Relaxed structures from a DFT study of the etch step *GaCl + *N + HF(g) + H2O(g) → *GaCl-F + *N-H + H2O(g) (HF splitting its H-F bond over GaCl and N, with H2O as the proton's relay) on GaN(0001), with three Cl for every four top Ga atoms

They can include metastable forms and reference structures, such as a clean host or a free molecule. Learned potentials proposed many of the starting structures, and made any amorphous part.

A slab (Cl9FGa48H12N48O), relaxed in r2SCAN+rVV10 with the first 57 atoms held:
119
Lattice="11.0056 0 0 -5.5028 9.5311 0 0 0 27.5" pbc="T T F"
H 1.829 0.009 6
H -0.906 1.589 6
H 1.829 3.167 6
H 7.332 3.187 6
H 4.597 4.766 6
H 7.332 6.345 6
H 1.829 6.364 6
H -0.906 7.943 6
H 1.829 9.522 6
N 7.339 0.003 7.02
N 4.586 1.589 6.954
N 10.085 1.589 7.02
N 1.836 3.18 7.02
N 7.339 3.174 7.02
N -0.917 4.766 6.954
N 4.582 4.766 7.02
N -3.667 6.357 7.02
N 1.836 6.351 7.02
N -0.921 7.943 7.02
N 4.586 7.943 6.954
N -3.667 9.528 7.02
Ga 3.708 0.068 7.603
Ga 0.917 1.589 7.639
Ga 6.341 1.589 7.603
Ga 3.708 3.109 7.603
Ga -1.795 3.245 7.603
Ga 0.838 4.766 7.603
Ga 6.42 4.766 7.639
Ga -1.795 6.286 7.603
Ga 3.708 6.422 7.603
Ga 0.917 7.943 7.639
Ga 6.341 7.943 7.603
Ga 3.708 9.463 7.603
N 3.668 0 9.56
N 9.171 0 9.56
N 0.917 1.589 9.56
N 6.42 1.589 9.56
N -1.834 3.177 9.56
N 3.668 3.177 9.56
N 0.917 4.766 9.56
N 6.42 4.766 9.56
N -1.834 6.354 9.56
N 3.668 6.354 9.56
N -4.586 7.943 9.56
N 0.917 7.943 9.56
Ga 1.834 0 10.198
Ga 7.337 0 10.198
Ga -0.917 1.589 10.198
Ga 4.586 1.589 10.198
Ga 1.834 3.177 10.198
Ga 7.337 3.177 10.198
Ga -0.917 4.766 10.198
Ga 4.586 4.766 10.198
Ga -3.669 6.354 10.198
Ga 1.834 6.354 10.198
Ga -0.917 7.943 10.198
Ga 4.586 7.943 10.198
N 1.831 0.01 12.144
N -0.905 1.593 12.131
N 4.581 1.567 12.142
N 1.842 3.184 12.144
N 7.307 3.176 12.117
N -0.906 4.765 12.137
N 4.58 4.767 12.138
N -3.66 6.356 12.141
N 1.823 6.362 12.148
N 1.844 9.525 12.146
N -0.912 7.933 12.156
N 4.587 7.949 12.152
Ga 9.145 3.18 12.718
Ga 9.18 0.02 12.792
Ga 0.927 1.605 12.799
Ga 6.414 1.576 12.791
Ga 3.679 3.158 12.785
Ga 0.925 4.766 12.81
Ga 6.418 4.771 12.77
Ga -1.825 6.339 12.803
Ga 3.655 6.358 12.773
Ga -4.577 7.948 12.781
Ga 0.918 7.951 12.83
Ga -1.84 9.514 12.812
N 9.095 3.18 14.618
N 0.931 1.628 14.745
N 6.417 1.568 14.719
N 3.704 3.153 14.727
N 6.407 4.782 14.705
N 3.657 6.363 14.723
N -4.572 7.943 14.733
N 9.214 0.05 14.761
N 0.927 4.768 14.767
N -1.825 6.297 14.767
N 0.926 7.968 14.782
N -1.859 9.491 14.758
Ga -0.907 1.699 15.328
Ga -0.915 4.676 15.346
Ga 4.574 4.761 15.266
Ga 4.593 7.948 15.289
Ga 1.82 0.019 15.399
Ga 7.354 0.027 15.43
Ga 4.596 1.549 15.426
Ga 7.296 3.171 15.359
Ga -3.662 6.344 15.358
Ga 1.824 6.368 15.445
Ga 1.878 3.193 15.461
Ga -0.917 7.92 15.451
Cl -0.703 3.201 17.206
F 4.759 5 17.171
O 4.615 7.894 17.214
H 5.65 5.473 17.436
Cl 4.708 1.134 17.52
Cl 7.159 3.248 17.5
Cl 2.384 3.274 17.543
Cl -0.978 7.421 17.545
H 5.374 8.448 17.545
Cl 1.406 0.149 17.561
Cl 7.835 0.152 17.575
Cl 2.032 6.398 17.581
Cl 7.094 6.355 17.58
H 3.774 8.291 17.566

A slab (Cl9FGa48H12N48O), relaxed in r2SCAN+rVV10 with the first 57 atoms held:
119
Lattice="11.0056 0 0 -5.5028 9.5311 0 0 0 27.5" pbc="T T F"
H 1.829 0.009 6
H -0.906 1.589 6
H 1.829 3.167 6
H 7.332 3.187 6
H 4.597 4.766 6
H 7.332 6.345 6
H 1.829 6.364 6
H -0.906 7.943 6
H 1.829 9.522 6
N 7.339 0.003 7.02
N 4.586 1.589 6.954
N 10.085 1.589 7.02
N 1.836 3.18 7.02
N 7.339 3.174 7.02
N -0.917 4.766 6.954
N 4.582 4.766 7.02
N -3.667 6.357 7.02
N 1.836 6.351 7.02
N -0.921 7.943 7.02
N 4.586 7.943 6.954
N -3.667 9.528 7.02
Ga 3.708 0.068 7.603
Ga 0.917 1.589 7.639
Ga 6.341 1.589 7.603
Ga 3.708 3.109 7.603
Ga -1.795 3.245 7.603
Ga 0.838 4.766 7.603
Ga 6.42 4.766 7.639
Ga -1.795 6.286 7.603
Ga 3.708 6.422 7.603
Ga 0.917 7.943 7.639
Ga 6.341 7.943 7.603
Ga 3.708 9.463 7.603
N 3.668 0 9.56
N 9.171 0 9.56
N 0.917 1.589 9.56
N 6.42 1.589 9.56
N -1.834 3.177 9.56
N 3.668 3.177 9.56
N 0.917 4.766 9.56
N 6.42 4.766 9.56
N -1.834 6.354 9.56
N 3.668 6.354 9.56
N -4.586 7.943 9.56
N 0.917 7.943 9.56
Ga 1.834 0 10.198
Ga 7.337 0 10.198
Ga -0.917 1.589 10.198
Ga 4.586 1.589 10.198
Ga 1.834 3.177 10.198
Ga 7.337 3.177 10.198
Ga -0.917 4.766 10.198
Ga 4.586 4.766 10.198
Ga -3.669 6.354 10.198
Ga 1.834 6.354 10.198
Ga -0.917 7.943 10.198
Ga 4.586 7.943 10.198
N 1.83 0.011 12.144
N -0.905 1.595 12.129
N 4.58 1.566 12.143
N 1.842 3.185 12.145
N 7.308 3.175 12.117
N -0.906 4.763 12.138
N 4.581 4.766 12.139
N -3.659 6.356 12.139
N 1.822 6.363 12.148
N 1.844 9.525 12.145
N -0.911 7.934 12.157
N 4.587 7.946 12.15
Ga 9.145 3.178 12.723
Ga 9.182 0.021 12.788
Ga 0.925 1.607 12.8
Ga 6.413 1.575 12.791
Ga 3.68 3.157 12.787
Ga 0.924 4.767 12.812
Ga 6.42 4.771 12.769
Ga -1.823 6.339 12.802
Ga 3.655 6.356 12.77
Ga -4.575 7.948 12.779
Ga 0.919 7.954 12.83
Ga -1.842 9.514 12.815
N 9.095 3.178 14.624
N 9.22 0.05 14.749
N 0.928 1.634 14.747
N 6.415 1.566 14.718
N 3.705 3.153 14.73
N 6.41 4.783 14.704
N 3.655 6.359 14.722
N -4.572 7.942 14.729
N 0.927 4.773 14.774
N -1.823 6.299 14.762
N 0.929 7.972 14.785
N -1.866 9.49 14.763
Ga -0.91 1.696 15.34
Ga 4.579 4.76 15.265
Ga 4.593 7.95 15.273
Ga 1.809 0.02 15.401
Ga 7.362 0.032 15.437
Ga 4.596 1.546 15.429
Ga 7.294 3.168 15.362
Ga -0.919 4.679 15.351
Ga -3.659 6.346 15.357
Ga 1.825 6.372 15.436
Ga -0.917 7.921 15.449
Ga 1.878 3.194 15.46
Cl -0.711 3.236 17.214
F 4.787 5.007 17.171
O 4.638 7.761 17.184
H 5.692 5.467 17.427
Cl 1.302 0.162 17.548
Cl 7.901 0.181 17.545
Cl 4.686 1.106 17.522
Cl 7.13 3.232 17.501
Cl 2.386 3.284 17.543
Cl -0.943 7.393 17.539
Cl 7.147 6.333 17.579
Cl 2.057 6.422 17.597
H 3.744 7.704 17.597
H 5.206 8.451 17.606

A slab (Cl9FGa48H12N48O), relaxed in r2SCAN+rVV10 with the first 57 atoms held:
119
Lattice="11.0056 0 0 -5.5028 9.5311 0 0 0 27.5" pbc="T T F"
H 1.829 0.009 6
H -0.906 1.589 6
H 1.829 3.167 6
H 7.332 3.187 6
H 4.597 4.766 6
H 7.332 6.345 6
H 1.829 6.364 6
H -0.906 7.943 6
H 1.829 9.522 6
N 7.339 0.003 7.02
N 4.586 1.589 6.954
N 10.085 1.589 7.02
N 1.836 3.18 7.02
N 7.339 3.174 7.02
N -0.917 4.766 6.954
N 4.582 4.766 7.02
N -3.667 6.357 7.02
N 1.836 6.351 7.02
N -0.921 7.943 7.02
N 4.586 7.943 6.954
N -3.667 9.528 7.02
Ga 3.708 0.068 7.603
Ga 0.917 1.589 7.639
Ga 6.341 1.589 7.603
Ga 3.708 3.109 7.603
Ga -1.795 3.245 7.603
Ga 0.838 4.766 7.603
Ga 6.42 4.766 7.639
Ga -1.795 6.286 7.603
Ga 3.708 6.422 7.603
Ga 0.917 7.943 7.639
Ga 6.341 7.943 7.603
Ga 3.708 9.463 7.603
N 3.668 0 9.56
N 9.171 0 9.56
N 0.917 1.589 9.56
N 6.42 1.589 9.56
N -1.834 3.177 9.56
N 3.668 3.177 9.56
N 0.917 4.766 9.56
N 6.42 4.766 9.56
N -1.834 6.354 9.56
N 3.668 6.354 9.56
N -4.586 7.943 9.56
N 0.917 7.943 9.56
Ga 1.834 0 10.198
Ga 7.337 0 10.198
Ga -0.917 1.589 10.198
Ga 4.586 1.589 10.198
Ga 1.834 3.177 10.198
Ga 7.337 3.177 10.198
Ga -0.917 4.766 10.198
Ga 4.586 4.766 10.198
Ga -3.669 6.354 10.198
Ga 1.834 6.354 10.198
Ga -0.917 7.943 10.198
Ga 4.586 7.943 10.198
N 1.838 0.04 12.148
N 10.089 1.582 12.147
N 1.826 3.184 12.142
N 7.332 3.185 12.147
N 4.565 4.747 12.128
N -0.909 4.766 12.147
N 7.33 6.34 12.142
N 1.83 6.383 12.125
N -0.952 7.927 12.145
N 4.612 7.934 12.13
N 1.845 9.529 12.142
N 4.617 1.568 12.151
Ga 3.669 6.355 12.746
Ga 3.67 0.001 12.812
Ga 0.906 1.619 12.831
Ga 6.453 1.585 12.823
Ga 3.664 3.139 12.773
Ga -1.833 3.177 12.782
Ga 0.932 4.794 12.778
Ga 6.387 4.763 12.786
Ga -1.854 6.327 12.822
Ga -4.551 7.959 12.766
Ga 0.884 7.96 12.766
Ga 3.686 9.506 12.78
N 3.653 3.09 14.699
N -1.832 3.176 14.711
N 6.316 4.75 14.728
N 0.958 4.862 14.719
N 3.67 6.356 14.677
N -4.504 7.977 14.693
N 0.841 7.986 14.686
N 3.727 9.455 14.727
N 3.67 0 14.766
N 6.512 1.572 14.801
N 0.888 1.671 14.808
N -1.892 6.282 14.796
Ga 4.477 4.726 15.337
Ga 1.856 6.466 15.33
Ga 4.672 7.872 15.326
Ga 1.838 0.057 15.401
Ga 4.637 1.558 15.411
Ga 10.041 1.583 15.402
Ga 7.358 3.224 15.403
Ga 1.835 3.282 15.448
Ga -0.885 4.725 15.403
Ga 7.253 6.306 15.436
Ga -0.972 7.911 15.407
Ga 1.905 9.465 15.418
Cl 3.195 4.447 17.235
Cl 5.612 6.897 17.224
Cl 2.24 7.803 17.214
Cl -0.013 3.93 17.329
Cl 7.658 4.346 17.333
Cl 9.014 1.277 17.374
Cl 5.069 1.548 17.536
Cl -1.183 7.549 17.535
Cl 1.683 0.432 17.55
H 5.555 9.021 19.228
F 3.746 6.561 19.741
H 9.783 0.065 19.841
H 4.176 7.405 19.832
O 4.892 8.857 19.91

A slab (Cl9FGa48H10N48), relaxed in r2SCAN+rVV10 with the first 57 atoms held:
116
Lattice="11.0056 0 0 -5.5028 9.5311 0 0 0 27.5" pbc="T T F"
H 1.829 0.009 6
H -0.906 1.589 6
H 1.829 3.167 6
H 7.332 3.187 6
H 4.597 4.766 6
H 7.332 6.345 6
H 1.829 6.364 6
H -0.906 7.943 6
H 1.829 9.522 6
N 7.339 0.003 7.02
N 4.586 1.589 6.954
N 10.085 1.589 7.02
N 1.836 3.18 7.02
N 7.339 3.174 7.02
N -0.917 4.766 6.954
N 4.582 4.766 7.02
N -3.667 6.357 7.02
N 1.836 6.351 7.02
N -0.921 7.943 7.02
N 4.586 7.943 6.954
N -3.667 9.528 7.02
Ga 3.708 0.068 7.603
Ga 0.917 1.589 7.639
Ga 6.341 1.589 7.603
Ga 3.708 3.109 7.603
Ga -1.795 3.245 7.603
Ga 0.838 4.766 7.603
Ga 6.42 4.766 7.639
Ga -1.795 6.286 7.603
Ga 3.708 6.422 7.603
Ga 0.917 7.943 7.639
Ga 6.341 7.943 7.603
Ga 3.708 9.463 7.603
N 3.668 0 9.56
N 9.171 0 9.56
N 0.917 1.589 9.56
N 6.42 1.589 9.56
N -1.834 3.177 9.56
N 3.668 3.177 9.56
N 0.917 4.766 9.56
N 6.42 4.766 9.56
N -1.834 6.354 9.56
N 3.668 6.354 9.56
N -4.586 7.943 9.56
N 0.917 7.943 9.56
Ga 1.834 0 10.198
Ga 7.337 0 10.198
Ga -0.917 1.589 10.198
Ga 4.586 1.589 10.198
Ga 1.834 3.177 10.198
Ga 7.337 3.177 10.198
Ga -0.917 4.766 10.198
Ga 4.586 4.766 10.198
Ga -3.669 6.354 10.198
Ga 1.834 6.354 10.198
Ga -0.917 7.943 10.198
Ga 4.586 7.943 10.198
N 4.585 1.573 12.134
N 1.857 3.172 12.138
N 7.334 3.183 12.119
N -0.921 4.778 12.128
N 4.605 4.751 12.108
N 1.805 6.351 12.107
N -0.912 7.929 12.146
N -0.896 1.584 12.165
N -3.686 6.39 12.158
N 4.558 7.954 12.173
N -3.674 9.522 12.164
N 1.852 9.527 12.165
Ga -1.835 3.192 12.745
Ga 3.636 6.317 12.668
Ga 0.951 1.597 12.821
Ga 6.418 1.593 12.77
Ga 3.699 3.172 12.787
Ga 0.918 4.755 12.772
Ga 6.432 4.778 12.77
Ga -1.848 6.352 12.809
Ga 0.918 7.932 12.811
Ga -1.826 9.512 12.793
Ga 9.177 0.02 12.872
Ga 6.375 7.965 12.853
N 3.579 6.221 14.582
N 6.422 1.62 14.698
N 3.772 3.186 14.722
N -1.847 3.251 14.663
N 0.934 4.743 14.681
N 6.442 4.795 14.69
H 4.088 7.086 14.713
N 0.935 7.916 14.742
N -1.787 9.496 14.736
N 1.002 1.623 14.779
N -1.877 6.334 14.771
N 6.334 8.02 14.848
N 9.172 0.154 14.906
Ga 7.344 3.204 15.317
Ga 7.265 0.009 15.401
Ga 4.601 1.554 15.393
Ga -0.833 1.792 15.361
Ga -0.856 4.778 15.358
Ga 4.613 4.802 15.38
Ga 7.272 6.407 15.429
Ga 1.929 0.038 15.46
Ga 1.957 3.25 15.464
Ga 1.82 6.296 15.483
Ga -0.904 7.889 15.474
Ga 4.763 8.464 15.969
F 2.687 4.747 16.634
Cl 3.006 1.82 17.243
Cl -0.287 3.179 17.194
Cl 5.588 5.87 17.241
Cl 0.074 6.325 17.226
Cl 3.011 7.719 17.238
Cl -2.681 7.908 17.235
Cl 5.871 0.194 17.253
Cl 7.425 3.144 17.491
Cl 0.149 0.088 17.607
